Relaxed surfaces of NaInTe2 (I4/mcm)

Miller indices refer to the conventional cell with roughly a = 8.1 Å, c = 7.2 Å. A slab's termination, or an adsorbate's site, needn't be the most stable one. Unless it was free, the lattice is the bulk crystal's, which may come from another functional.

A (100) slab (6 In, 6 Na and 12 Te atoms), relaxed in r2SCAN+rVV10:
24
Lattice="7.1978 0 0 0 8.2793 0 0 0 26.1703" pbc="T T F"
Te 3.599 2.46 7.313
Te 0 5.82 7.313
In 1.799 4.14 8.669
In 5.398 4.14 8.669
Na 1.799 0 9.185
Na 5.398 0 9.185
Te 0 2.599 10.247
Te 3.599 5.681 10.247
Te 3.599 1.591 11.605
Te 0 6.688 11.605
In 1.799 0 13.085
In 5.398 0 13.085
Na 1.799 4.14 13.085
Na 5.398 4.14 13.085
Te 0 1.591 14.565
Te 3.599 6.688 14.565
Te 3.599 2.599 15.924
Te 0 5.681 15.924
Na 1.799 0 16.986
Na 5.398 0 16.986
In 1.799 4.14 17.501
In 5.398 4.14 17.501
Te 0 2.46 18.857
Te 3.599 5.82 18.857

A (110) slab (12 In, 12 Na and 24 Te atoms), relaxed in r2SCAN+rVV10:
48
Lattice="7.1978 0 0 0 11.7087 0 0 0 32.383" pbc="T T F"
Na 1.799 0 8.04
Na 1.799 5.854 8.04
Te 0.272 2.927 8.066
Te 3.327 8.782 8.066
In 5.543 2.927 10.149
In 5.253 8.782 10.149
Te 3.707 0.79 10.354
In 1.896 2.927 10.401
Te 3.707 5.064 10.354
Te 7.089 6.645 10.354
In 1.703 8.782 10.401
Te 7.089 10.918 10.354
Te 7.193 2.927 12.456
Te 3.604 8.782 12.456
Na 5.398 0 13.244
Na 5.398 5.854 13.244
Na 1.799 0 13.302
Na 1.799 5.854 13.302
Te 3.604 2.927 14.021
Te 7.193 8.782 14.021
Te 0.003 0.76 16.192
In 1.808 2.927 16.192
In 5.398 2.927 16.192
Te 0.003 5.094 16.192
Te 3.596 6.615 16.192
In 1.791 8.782 16.192
In 5.399 8.782 16.192
Te 3.596 10.948 16.192
Te 3.604 2.927 18.362
Te 7.193 8.782 18.362
Na 1.799 0 19.081
Na 5.398 0 19.139
Na 1.799 5.854 19.081
Na 5.398 5.854 19.139
Te 7.193 2.927 19.927
Te 3.604 8.782 19.927
Te 3.707 0.79 22.029
In 1.896 2.927 21.982
Te 3.707 5.064 22.029
Te 7.089 6.645 22.029
In 1.703 8.782 21.982
Te 7.089 10.918 22.029
In 5.543 2.927 22.234
In 5.253 8.782 22.234
Na 1.799 0 24.343
Te 0.272 2.927 24.317
Na 1.799 5.854 24.343
Te 3.327 8.782 24.317

A (310) slab (8 In, 8 Na and 16 Te atoms), relaxed in r2SCAN+rVV10 with the first 12 atoms held:
32
Lattice="7.1978 0 0 -3.5989 13.0907 0 0 0 26.559" pbc="T T F"
Te 3.599 10.81 11.295
In 1.799 3.927 11.97
In 5.398 3.927 11.97
Te 0 10.135 12.646
Te 0 5.869 12.942
Na 1.799 0 13.279
Na 5.398 0 13.279
Te 3.599 7.221 13.617
Te 3.599 2.956 13.913
In -1.799 9.163 14.589
In 1.799 9.163 14.589
Te 0 2.28 15.264
Te 3.599 12.686 7.348
Te 0 9.543 8.359
Na 1.795 2.168 8.614
Na 5.402 2.168 8.614
In -1.812 11.516 9.235
In 1.812 11.516 9.235
Te 3.599 4.78 9.839
Te 3.599 0.359 10.261
Te 0 1.938 11.055
Na -1.76 7.997 11.079
Na 1.76 7.997 11.079
Te 3.599 11.089 15.483
Na 1.781 5.033 15.817
Na 5.417 5.033 15.817
Te 0 12.629 16.182
Te 0 7.981 16.412
In 1.816 1.411 17.331
In 5.382 1.411 17.331
Te 3.599 3.528 18.023
Te 0 0.661 19.241
